Relaxed structures from a DFT study of interstitial H near the interface of SiO2 on the polar faces of 4H-SiC (model 3)

They can include metastable forms and reference structures, such as a clean host or a free molecule. Learned potentials proposed many of the starting structures, and made any amorphous part.

A periodic cell (C91H9O62Si119, charge -1), relaxed in r2SCAN:
281
Lattice="11.0972 0 0 -0.4268 11.089 0 -0.2774 0.1456 26.3739" pbc="T T T"
C 4.121 4.502 0.588
C 3.27 7.492 0.572
C 0.036 0.056 0.735
C 8.031 0.791 0.651
C 5.027 1.53 0.679
C 1.956 2.189 0.734
C 10.122 3.015 0.707
C 7.133 3.769 0.66
C 1.15 5.226 0.725
C 6.312 6.715 0.741
C 5.508 9.653 0.656
C 9.296 5.971 0.781
C 0.331 8.177 0.781
C 8.509 8.988 0.809
C 2.414 10.413 0.829
Si 3.713 2.756 1.223
Si 9.77 1.267 1.263
Si 6.736 2.029 1.293
Si 0.719 3.501 1.315
Si 8.846 4.247 1.313
Si 5.848 4.988 1.294
Si 2.861 5.744 1.254
Si 8.027 7.207 1.337
Si 5.012 7.949 1.284
Si 4.186 10.892 1.273
Si -0.106 6.46 1.362
Si 2.027 8.662 1.369
Si 10.229 9.449 1.401
Si 7.173 10.189 1.357
Si 1.625 0.55 1.611
C 3.719 2.766 3.144
C 9.727 1.277 3.185
C 6.729 2.02 3.172
C 0.735 3.5 3.199
C 8.849 4.24 3.203
C 5.856 4.984 3.175
C 2.882 5.734 3.158
C -0.098 6.462 3.242
C 8.014 7.218 3.219
C 5.009 7.952 3.171
C 7.164 10.166 3.226
C 4.167 10.895 3.185
C 2.039 8.668 3.252
C 10.176 9.428 3.274
C 1.614 0.547 3.398
Si 6.3 0.302 3.838
Si 8.437 2.511 3.826
Si 5.44 3.254 3.802
Si 2.445 4.002 3.808
Si 7.568 5.476 3.841
Si 4.583 6.228 3.813
Si 6.721 8.435 3.838
Si 3.344 1.059 3.889
Si 0.309 1.797 3.895
Si 10.56 4.737 3.851
Si 1.613 6.942 3.877
Si 9.725 7.696 3.874
Si 3.742 9.175 3.852
Si 0.769 9.889 3.94
Si 8.878 10.655 3.864
C 6.304 0.292 5.731
C 8.441 2.51 5.725
C 5.471 3.231 5.675
C 2.415 3.991 5.683
C 10.561 4.741 5.744
C 7.557 5.472 5.731
C 4.596 6.262 5.683
C 6.725 8.433 5.732
C 3.74 9.186 5.747
C 3.335 1.071 5.769
C 0.317 1.785 5.775
C 1.625 6.939 5.763
C 9.719 7.694 5.763
C 0.764 9.904 5.811
C 8.87 10.648 5.755
Si 6.726 2.022 6.335
Si 8.849 4.251 6.347
Si 1.623 0.563 6.395
Si 9.714 1.286 6.375
Si 3.757 2.854 6.388
Si 0.749 3.515 6.369
Si 5.794 4.968 6.369
Si 2.942 5.668 6.394
Si -0.084 6.464 6.379
Si 8.001 7.191 6.359
Si 5.014 7.945 6.356
Si 2.044 8.659 6.4
Si 10.146 9.415 6.403
Si 7.157 10.149 6.362
Si 4.165 10.911 6.374
H 4.158 4.495 6.991
C 6.72 2.021 8.227
C 8.878 4.247 8.234
C 8.016 7.21 8.247
C 1.599 0.554 8.293
C 9.716 1.281 8.254
C 3.723 2.729 8.279
C 0.764 3.515 8.268
C 5.909 5 8.263
C 2.851 5.756 8.293
C -0.097 6.478 8.275
C 5.01 7.932 8.254
C 2.034 8.684 8.295
C 10.145 9.422 8.297
C 7.157 10.142 8.253
C 4.165 10.887 8.261
Si 7.164 3.757 8.838
Si 4.154 4.491 8.803
Si 10.989 0.058 8.922
Si 8.006 0.785 8.856
Si 5.001 1.53 8.873
Si 2.039 2.277 8.919
Si 10.151 3.006 8.867
Si 1.174 5.247 8.913
Si 9.296 5.981 8.873
Si 6.316 6.715 8.869
Si 3.3 7.446 8.922
Si 0.33 8.197 8.937
Si 8.444 8.917 8.912
Si 5.444 9.654 8.877
Si 2.456 10.407 8.909
C 8.002 0.77 10.734
C 7.163 3.752 10.705
C -0.115 0.066 10.84
C 4.998 1.534 10.761
C 2.038 2.289 10.832
C 10.147 2.994 10.753
C 4.143 4.492 10.759
C 1.169 5.242 10.818
C 9.314 5.985 10.766
C 6.316 6.721 10.752
C 3.299 7.441 10.837
C 8.454 8.907 10.833
C 5.442 9.652 10.768
C 2.453 10.41 10.811
C 0.335 8.211 10.865
Si 6.722 2.022 11.286
Si 8.877 4.247 11.309
Si 5.863 4.984 11.294
Si 1.605 0.563 11.438
Si 9.666 1.295 11.422
Si 3.761 2.791 11.45
Si 0.737 3.517 11.413
Si 8.02 7.161 11.434
Si 5.022 7.923 11.392
Si 7.153 10.14 11.384
Si 4.171 10.894 11.389
Si 2.877 5.698 11.458
Si -0.089 6.479 11.461
Si 2.049 8.7 11.489
Si 10.148 9.439 11.511
C 6.716 2.001 13.099
C 8.905 4.26 13.136
C 5.855 4.992 13.12
C 1.605 0.593 13.326
C 0.707 3.523 13.298
C 5.027 7.889 13.271
C 7.139 10.116 13.264
C 4.189 10.887 13.277
C 9.613 1.305 13.355
C 3.791 2.788 13.448
C 2.864 5.682 13.436
C -0.064 6.493 13.388
C 8.027 7.117 13.368
C 2.079 8.728 13.433
C 10.153 9.466 13.482
Si 6.321 0.338 13.772
Si 0.239 1.8 13.844
Si 6.739 8.358 13.846
Si 3.361 1.033 13.914
Si 8.283 2.66 13.862
Si 5.645 3.307 13.888
Si 10.513 4.765 13.885
Si 7.534 5.272 13.879
Si 4.631 6.144 13.858
Si 2.39 3.922 14.039
Si 1.651 6.999 14.031
Si 9.714 7.689 14.019
Si 3.852 9.167 13.965
Si 8.777 10.667 13.998
Si 0.806 9.998 14.069
C 7.162 3.737 15.112
O 6.436 0.552 15.394
O 3.424 0.855 15.542
O 0.093 1.868 15.461
O 10.213 4.831 15.522
O 4.851 5.949 15.476
H 9.701 7.658 15.503
O 6.702 8.262 15.476
O 4.218 9.149 15.605
O 8.455 10.682 15.638
O 2.052 3.645 15.682
O 1.774 7.197 15.675
O 1.014 10.248 15.721
H 7.166 3.732 16.197
Si 1.018 2.652 16.522
Si 5.543 8.751 16.496
Si 7.103 11.103 16.451
Si 2.402 0.174 16.591
Si 10.516 4.884 17.103
Si 4.709 6.05 17.069
Si 1.867 6.755 17.225
O 1.709 1.451 17.344
O 6.294 9.954 17.289
O 7.904 1.204 17.463
O 0.008 3.432 17.521
O 0.588 5.878 17.513
O 3.176 5.867 17.496
O 5.205 7.537 17.513
O 5.515 4.865 17.795
O 2.735 10.537 17.808
O 9.323 5.49 18.026
O 1.838 7.858 18.412
Si 7.605 1.668 18.957
O 7.048 3.183 19.012
Si 5.733 4.105 19.201
Si 9.637 6.268 19.442
O 10.516 7.65 19.423
Si 2.593 10.533 19.418
O 4.477 3.172 19.623
O 6.53 0.686 19.688
Si 0.921 8.221 19.71
O 9.001 1.603 19.777
O 1.167 9.833 19.83
O 3.844 9.617 19.913
O 8.19 6.676 20.015
O 3.077 0.938 20.061
O 5.987 5.221 20.34
O 10.436 5.171 20.348
O 5.896 7.877 20.502
Si 3.855 2.182 20.758
Si 6.781 6.556 20.787
Si 4.788 8.934 21.035
O 1.369 7.625 21.16
Si 6.285 0.604 21.301
Si 9.061 1.688 21.385
O 5.033 1.549 21.676
O 2.924 3.051 21.744
O 9.422 3.188 21.82
Si 10.364 4.495 21.814
O 5.588 10.161 21.75
O 10.134 0.655 21.995
O 7.611 1.238 21.979
O 3.827 8.121 22.036
O 2.796 5.698 22.081
Si 2.476 7.276 22.293
O 0.699 4.14 22.442
O 7.108 6.389 22.367
Si 2.303 4.254 22.622
O 9.648 5.572 22.76
O 8.739 9.638 23.245
Si 8.261 5.999 23.425
Si 9.504 11.057 23.44
O 2.016 7.605 23.846
O -0.125 11.016 24.106
O 2.716 4.187 24.199
O 8.67 7.282 24.297
O 9.029 0.841 24.446
Si 8.057 8.744 24.415
O 7.785 4.902 24.479
O 6.451 8.62 24.504
O 7.133 2.431 24.646
O 5.288 4.153 24.588
O 5.965 11.104 24.641
O 4.072 6.413 24.738
O 3.962 9.117 24.666
Si 3.167 7.741 25.045
Si 3.923 4.831 25.103
Si 7.592 0.996 25.179
Si 6.762 3.881 25.187
Si 5.386 9.68 25.18
Si 0.823 0.39 25.558
O 1.363 1.964 25.684
O 8.541 9.441 25.78
O 1.747 10.545 25.775
H 4.754 1.655 25.954
H 9.868 3.181 25.982
H 0.817 5.374 26
H 6.059 6.858 26.02
H 9.055 6.132 26.067
H 0.054 8.334 26.057

A periodic cell (C91H9O62Si119, net moment 1 μB), relaxed in r2SCAN:
281
Lattice="11.0972 0 0 -0.4268 11.089 0 -0.2774 0.1456 26.3739" pbc="T T T"
C 4.122 4.501 0.589
C 3.272 7.49 0.573
C 0.037 0.056 0.733
C 8.032 0.792 0.654
C 5.028 1.529 0.68
C 1.957 2.188 0.734
C 10.126 3.016 0.71
C 7.134 3.768 0.66
C 1.152 5.225 0.726
C 6.312 6.714 0.742
C 5.508 9.651 0.659
C 9.296 5.971 0.778
C 0.332 8.177 0.777
C 8.509 8.988 0.805
C 2.414 10.414 0.827
Si 3.715 2.756 1.216
Si 2.864 5.744 1.247
Si 9.771 1.267 1.258
Si 6.737 2.03 1.29
Si 0.723 3.501 1.315
Si 8.847 4.246 1.305
Si 5.849 4.986 1.287
Si 8.028 7.208 1.327
Si 5.011 7.947 1.281
Si 4.188 10.889 1.266
Si -0.106 6.46 1.353
Si 2.028 8.662 1.36
Si 10.229 9.45 1.392
Si 7.173 10.188 1.353
Si 1.624 0.548 1.605
C 3.721 2.764 3.146
C 9.729 1.278 3.185
C 6.729 2.022 3.179
C 0.742 3.5 3.208
C 8.853 4.239 3.2
C 5.859 4.984 3.176
C 2.883 5.734 3.16
C -0.098 6.462 3.237
C 8.015 7.22 3.215
C 5.009 7.947 3.178
C 2.039 8.669 3.248
C 7.165 10.166 3.226
C 4.169 10.892 3.183
C 10.176 9.428 3.27
C 1.613 0.547 3.396
Si 6.301 0.301 3.834
Si 8.439 2.511 3.822
Si 5.438 3.257 3.796
Si 2.454 4.003 3.804
Si 10.564 4.738 3.846
Si 7.575 5.478 3.823
Si 4.583 6.221 3.808
Si 6.723 8.435 3.834
Si 3.742 9.172 3.847
Si 3.344 1.052 3.872
Si 0.31 1.796 3.891
Si 1.61 6.946 3.859
Si 9.725 7.699 3.866
Si 0.767 9.889 3.933
Si 8.879 10.655 3.859
C 6.302 0.294 5.73
C 8.439 2.513 5.723
C 5.457 3.244 5.691
C 2.441 3.996 5.703
C 10.57 4.742 5.743
C 7.58 5.478 5.721
C 4.592 6.239 5.7
C 6.723 8.431 5.73
C 3.74 9.178 5.745
C 3.329 1.046 5.76
C 0.319 1.788 5.774
C 1.61 6.954 5.753
C 9.72 7.697 5.759
C 0.761 9.903 5.807
C 8.869 10.649 5.753
Si 6.729 2.019 6.34
Si 8.862 4.245 6.348
Si 5.862 4.985 6.339
Si 1.611 0.556 6.396
Si 9.714 1.285 6.375
Si 3.743 2.782 6.361
Si 0.75 3.514 6.375
Si 2.892 5.718 6.368
Si -0.095 6.466 6.38
Si 8.008 7.202 6.359
Si 5.016 7.945 6.362
Si 2.041 8.671 6.401
Si 10.144 9.417 6.403
Si 7.158 10.15 6.362
Si 4.172 10.898 6.374
H 4.17 4.495 7.004
C 6.722 2.019 8.225
C 8.874 4.249 8.232
C 5.884 4.993 8.245
C 8.015 7.207 8.245
C 1.603 0.555 8.291
C 9.717 1.281 8.252
C 3.728 2.753 8.261
C 0.762 3.515 8.268
C 2.868 5.74 8.276
C -0.093 6.477 8.273
C 5.01 7.935 8.253
C 2.035 8.68 8.292
C 10.145 9.421 8.296
C 7.158 10.142 8.251
C 4.164 10.891 8.258
Si 7.163 3.751 8.835
Si 10.988 0.058 8.926
Si 8.009 0.783 8.859
Si 5.007 1.531 8.872
Si 2.035 2.28 8.919
Si 10.147 3.004 8.871
Si 4.152 4.491 8.883
Si 1.173 5.242 8.913
Si 9.298 5.981 8.877
Si 6.312 6.72 8.869
Si 3.305 7.447 8.923
Si 0.329 8.198 8.941
Si 8.444 8.918 8.916
Si 5.446 9.658 8.88
Si 2.457 10.405 8.912
C 8.002 0.771 10.732
C 7.161 3.755 10.699
C 6.316 6.719 10.747
C -0.115 0.067 10.839
C 4.995 1.536 10.756
C 2.041 2.291 10.827
C 10.147 2.995 10.752
C 4.144 4.492 10.784
C 1.172 5.243 10.814
C 9.315 5.985 10.764
C 3.298 7.438 10.833
C 8.454 8.907 10.832
C 5.442 9.652 10.767
C 2.454 10.409 10.809
C 0.335 8.212 10.864
Si 6.722 2.023 11.286
Si 8.879 4.249 11.311
Si 5.873 4.988 11.308
Si 1.604 0.561 11.44
Si 9.666 1.295 11.426
Si 0.737 3.518 11.414
Si 8.022 7.162 11.438
Si 5.022 7.923 11.393
Si 7.153 10.14 11.388
Si 4.17 10.893 11.392
Si 3.759 2.782 11.467
Si 2.87 5.705 11.475
Si -0.089 6.482 11.465
Si 2.048 8.701 11.493
Si 10.148 9.44 11.515
C 6.715 2.003 13.096
C 8.905 4.26 13.134
C 5.856 4.993 13.125
C 1.605 0.594 13.324
C 0.708 3.524 13.295
C 5.027 7.889 13.268
C 7.139 10.116 13.263
C 4.189 10.889 13.275
C 9.612 1.305 13.353
C 3.791 2.788 13.45
C 2.864 5.684 13.438
C -0.064 6.494 13.386
C 8.027 7.117 13.366
C 2.079 8.729 13.43
C 10.153 9.467 13.48
Si 6.322 0.339 13.774
Si 0.238 1.801 13.845
Si 6.739 8.359 13.848
Si 3.36 1.031 13.919
Si 8.283 2.66 13.863
Si 5.647 3.307 13.893
Si 10.512 4.766 13.889
Si 7.536 5.272 13.884
Si 4.632 6.146 13.866
Si 2.387 3.921 14.044
Si 1.649 7.003 14.037
Si 9.714 7.69 14.02
Si 3.853 9.168 13.966
Si 8.777 10.667 14.001
Si 0.805 9.999 14.071
C 7.163 3.735 15.112
O 6.441 0.558 15.391
O 3.423 0.851 15.543
O 0.09 1.87 15.458
O 10.207 4.831 15.52
O 4.854 5.946 15.478
H 9.701 7.658 15.503
O 6.7 8.26 15.475
O 4.221 9.151 15.6
O 8.454 10.683 15.636
O 2.048 3.643 15.68
O 1.773 7.203 15.675
O 1.013 10.249 15.718
H 7.169 3.729 16.198
Si 1.013 2.652 16.525
Si 5.543 8.752 16.498
Si 7.105 11.107 16.455
Si 2.4 0.172 16.597
Si 10.51 4.885 17.105
Si 4.708 6.05 17.075
Si 1.863 6.757 17.229
O 1.705 1.451 17.342
O 6.295 9.957 17.285
O 7.907 1.208 17.463
O 0.001 3.432 17.518
O 0.585 5.878 17.503
O 3.173 5.867 17.489
O 5.201 7.539 17.512
O 5.515 4.867 17.8
O 2.731 10.534 17.811
O 9.318 5.493 18.024
O 1.834 7.856 18.416
Si 7.606 1.67 18.96
O 7.043 3.182 19.012
Si 5.729 4.105 19.207
Si 9.63 6.27 19.444
O 10.513 7.649 19.422
Si 2.589 10.532 19.424
O 4.472 3.173 19.625
O 6.534 0.681 19.688
Si 0.915 8.221 19.714
O 9.002 1.609 19.779
O 1.162 9.832 19.832
O 3.84 9.616 19.917
O 8.181 6.678 20.013
O 3.073 0.938 20.063
O 5.984 5.218 20.348
O 10.426 5.171 20.351
O 5.887 7.874 20.505
Si 3.854 2.18 20.76
Si 6.776 6.556 20.789
Si 4.783 8.934 21.039
O 1.363 7.624 21.164
Si 6.285 0.6 21.302
Si 9.059 1.691 21.387
O 5.035 1.547 21.674
O 2.926 3.048 21.752
O 9.414 3.19 21.831
Si 10.36 4.494 21.816
O 5.586 10.159 21.755
O 10.136 0.661 21.996
O 7.612 1.231 21.983
O 3.821 8.125 22.044
O 2.796 5.697 22.086
Si 2.472 7.274 22.292
O 0.697 4.138 22.441
O 7.11 6.395 22.37
Si 2.299 4.252 22.62
O 9.65 5.57 22.77
O 8.74 9.639 23.245
Si 8.262 6.003 23.425
Si 9.505 11.057 23.435
O 2.015 7.599 23.851
O -0.123 11.014 24.104
O 2.708 4.19 24.203
O 8.672 7.283 24.305
Si 8.06 8.745 24.412
O 9.036 0.836 24.455
O 7.777 4.913 24.487
O 6.453 8.62 24.51
O 7.145 2.433 24.649
O 5.283 4.139 24.593
O 5.964 11.107 24.649
O 4.08 6.412 24.744
O 3.961 9.117 24.672
Si 3.169 7.737 25.039
Si 3.92 4.828 25.096
Si 7.597 0.995 25.176
Si 6.762 3.881 25.182
Si 5.387 9.679 25.177
Si 0.824 0.392 25.551
O 1.364 1.966 25.687
O 8.542 9.445 25.78
O 1.748 10.548 25.775
H 4.758 1.656 25.955
H 9.88 3.184 25.985
H 0.82 5.368 26.001
H 6.055 6.859 26.021
H 9.055 6.132 26.063
H 0.054 8.334 26.053

A periodic cell (C91H9O62Si119, charge +1), relaxed in r2SCAN:
281
Lattice="11.0972 0 0 -0.4268 11.089 0 -0.2774 0.1456 26.3739" pbc="T T T"
C 4.128 4.502 0.594
C 3.279 7.491 0.577
C 0.045 0.058 0.736
C 8.038 0.795 0.657
C 5.034 1.531 0.686
C 1.964 2.188 0.739
C 10.137 3.016 0.712
C 7.139 3.77 0.663
C 1.159 5.226 0.731
C 6.317 6.716 0.745
C 5.513 9.653 0.662
C 9.304 5.973 0.777
C 0.338 8.178 0.779
C 8.515 8.991 0.803
C 2.421 10.416 0.831
Si 3.72 2.758 1.215
Si 2.87 5.746 1.246
Si 9.778 1.267 1.256
Si 6.744 2.032 1.289
Si 0.732 3.503 1.317
Si 8.856 4.246 1.295
Si 5.854 4.987 1.281
Si 8.036 7.213 1.318
Si 5.016 7.949 1.279
Si 4.194 10.89 1.265
Si -0.099 6.462 1.351
Si 2.034 8.663 1.359
Si 10.234 9.452 1.389
Si 7.178 10.191 1.351
Si 1.63 0.549 1.607
C 9.735 1.28 3.188
C 6.733 2.026 3.186
C 3.727 2.766 3.154
C 0.753 3.502 3.217
C 8.865 4.239 3.196
C 5.867 4.987 3.183
C 2.888 5.735 3.166
C -0.091 6.464 3.241
C 8.024 7.226 3.21
C 5.014 7.949 3.183
C 7.17 10.169 3.228
C 4.174 10.894 3.189
C 2.043 8.67 3.252
C 10.182 9.431 3.272
C 1.62 0.548 3.401
Si 6.305 0.302 3.833
Si 8.446 2.512 3.818
Si 5.441 3.256 3.791
Si 2.462 4.005 3.81
Si 10.573 4.74 3.844
Si 7.596 5.484 3.795
Si 4.584 6.227 3.8
Si 6.729 8.439 3.828
Si 3.746 9.176 3.845
Si 3.349 1.052 3.871
Si 0.316 1.796 3.893
Si 1.615 6.949 3.859
Si 9.733 7.703 3.862
Si 0.772 9.891 3.933
Si 8.884 10.657 3.858
C 6.304 0.3 5.734
C 8.443 2.514 5.726
C 5.451 3.27 5.709
C 2.465 4.004 5.725
C 10.581 4.741 5.746
C 7.615 5.489 5.703
C 4.591 6.229 5.714
C 6.726 8.432 5.731
C 3.742 9.18 5.748
C 3.335 1.051 5.768
C 0.325 1.79 5.779
C 1.62 6.952 5.761
C 9.728 7.699 5.761
C 0.765 9.904 5.811
C 8.873 10.649 5.757
Si 5.91 5.026 6.207
Si 6.736 2.022 6.34
Si 8.881 4.238 6.346
Si 1.612 0.554 6.399
Si 9.719 1.284 6.377
Si 3.734 2.778 6.355
Si 0.76 3.514 6.379
Si 2.89 5.719 6.367
Si -0.091 6.466 6.382
Si 8.019 7.214 6.352
Si 5.016 7.951 6.356
Si 2.043 8.673 6.405
Si 10.148 9.419 6.405
Si 7.161 10.153 6.362
Si 4.176 10.899 6.378
H 5.31 4.126 7.729
C 6.723 2.016 8.231
C 8.887 4.243 8.234
C 5.886 4.938 8.222
C 7.996 7.181 8.242
C 4.998 7.929 8.25
C 1.603 0.549 8.296
C 9.716 1.275 8.257
C 3.732 2.78 8.26
C 0.765 3.511 8.274
C 2.876 5.729 8.271
C -0.095 6.475 8.277
C 2.031 8.675 8.298
C 10.139 9.411 8.3
C 7.154 10.133 8.253
C 4.161 10.892 8.264
Si 10.985 0.05 8.935
Si 8.011 0.77 8.867
Si 5.005 1.53 8.887
Si 2.028 2.271 8.928
Si 10.156 2.993 8.881
Si 7.215 3.714 8.865
Si 1.161 5.239 8.923
Si 9.299 5.973 8.887
Si 6.289 6.74 8.864
Si 3.294 7.446 8.933
Si 8.436 8.909 8.923
Si 5.443 9.659 8.888
Si 2.454 10.4 8.923
Si 4.033 4.484 8.989
Si 0.325 8.195 8.951
C 7.998 0.762 10.738
C 7.163 3.746 10.712
C 6.304 6.697 10.731
C 4.99 1.531 10.767
C 2.039 2.282 10.835
C 10.146 2.987 10.76
C 4.13 4.484 10.826
C 1.169 5.238 10.822
C 9.312 5.977 10.77
C 3.289 7.429 10.84
C 8.446 8.896 10.835
C 5.437 9.642 10.771
C 2.45 10.402 10.817
C 10.55 11.147 10.845
C 0.33 8.206 10.871
Si 6.72 2.009 11.302
Si 8.884 4.242 11.33
Si 5.875 4.975 11.326
Si 9.663 1.286 11.439
Si 0.734 3.511 11.429
Si 8.018 7.151 11.442
Si 5.012 7.913 11.401
Si 7.149 10.13 11.398
Si 4.165 10.883 11.405
Si 1.598 0.551 11.453
Si 3.75 2.759 11.501
Si 2.852 5.71 11.512
Si -0.094 6.477 11.479
Si 2.04 8.697 11.507
Si 10.142 9.432 11.526
C 6.712 1.995 13.107
C 8.903 4.252 13.146
C 5.852 4.984 13.134
C 1.6 0.587 13.333
C 0.704 3.517 13.305
C 5.024 7.878 13.27
C 7.134 10.108 13.269
C 4.185 10.881 13.284
C 9.608 1.297 13.361
C -0.069 6.487 13.395
C 8.018 7.107 13.366
C 2.075 8.722 13.438
C 3.786 2.778 13.466
C 2.858 5.678 13.457
C 10.148 9.458 13.486
Si 6.318 0.33 13.787
Si 3.354 1.018 13.937
Si 0.233 1.793 13.858
Si 8.281 2.651 13.876
Si 5.645 3.297 13.909
Si 10.509 4.759 13.906
Si 7.533 5.263 13.898
Si 4.629 6.139 13.882
Si 6.734 8.351 13.857
Si 9.706 7.682 14.027
Si 3.85 9.159 13.977
Si 8.772 10.659 14.012
Si 2.38 3.911 14.065
Si 1.642 7 14.058
Si 0.8 9.992 14.084
C 7.16 3.728 15.123
O 6.44 0.552 15.4
O 0.081 1.864 15.468
O 10.2 4.824 15.531
O 4.859 5.935 15.487
H 9.682 7.648 15.509
O 6.697 8.248 15.48
O 3.417 0.837 15.555
O 4.222 9.14 15.604
O 8.45 10.675 15.643
O 2.041 3.631 15.692
O 1.766 7.204 15.689
O 1.007 10.241 15.726
H 7.166 3.724 16.209
Si 1.002 2.641 16.543
Si 5.543 8.742 16.51
Si 7.104 11.102 16.47
Si 2.394 0.161 16.614
Si 10.502 4.879 17.121
Si 4.708 6.039 17.089
Si 1.861 6.751 17.245
O 6.293 9.948 17.291
O 1.696 1.439 17.352
O 7.906 1.204 17.47
O -0.011 3.423 17.529
O 0.585 5.866 17.506
O 3.171 5.858 17.489
O 5.2 7.53 17.519
O 5.515 4.858 17.809
O 2.727 10.523 17.822
O 9.312 5.494 18.033
O 1.834 7.847 18.43
Si 7.606 1.665 18.97
O 7.043 3.177 19.019
Si 5.73 4.098 19.221
O 10.51 7.647 19.426
Si 2.587 10.527 19.439
Si 9.625 6.27 19.454
O 4.471 3.169 19.636
O 6.538 0.673 19.695
Si 0.91 8.218 19.726
O 9.005 1.607 19.784
O 1.16 9.828 19.842
O 3.84 9.613 19.927
O 8.178 6.68 20.022
O 3.073 0.935 20.07
O 5.986 5.214 20.358
O 10.424 5.17 20.356
O 5.881 7.869 20.509
Si 3.855 2.175 20.771
Si 6.773 6.555 20.797
Si 4.782 8.93 21.049
O 1.357 7.618 21.174
Si 6.288 0.593 21.309
Si 9.061 1.691 21.391
O 5.038 1.541 21.682
O 2.928 3.041 21.765
O 9.41 3.191 21.835
Si 10.358 4.492 21.821
O 5.587 10.153 21.766
O 10.145 0.667 22
O 7.618 1.222 21.99
O 2.797 5.692 22.093
O 3.818 8.122 22.054
Si 2.471 7.269 22.297
O 0.695 4.134 22.447
O 7.109 6.402 22.379
Si 2.296 4.248 22.624
O 9.651 5.569 22.777
O 8.748 9.642 23.246
Si 8.264 6.009 23.428
Si 9.515 11.06 23.433
O 2.018 7.592 23.86
O -0.114 11.014 24.107
O 2.705 4.192 24.211
O 8.68 7.286 24.312
Si 8.069 8.748 24.411
O 9.048 0.833 24.462
O 7.773 4.926 24.497
O 6.462 8.624 24.518
O 5.282 4.127 24.6
O 7.16 2.438 24.653
O 3.966 9.118 24.678
O 5.967 11.113 24.656
O 4.091 6.41 24.753
Si 3.176 7.735 25.037
Si 3.922 4.826 25.094
Si 7.606 0.997 25.173
Si 6.765 3.883 25.18
Si 5.393 9.682 25.175
Si 0.833 0.393 25.55
O 1.372 1.968 25.695
O 8.552 9.45 25.781
O 1.755 10.549 25.782
H 4.764 1.658 25.96
H 9.896 3.182 25.987
H 0.827 5.366 26.006
H 6.055 6.861 26.023
H 9.067 6.136 26.062
H 0.061 8.335 26.055
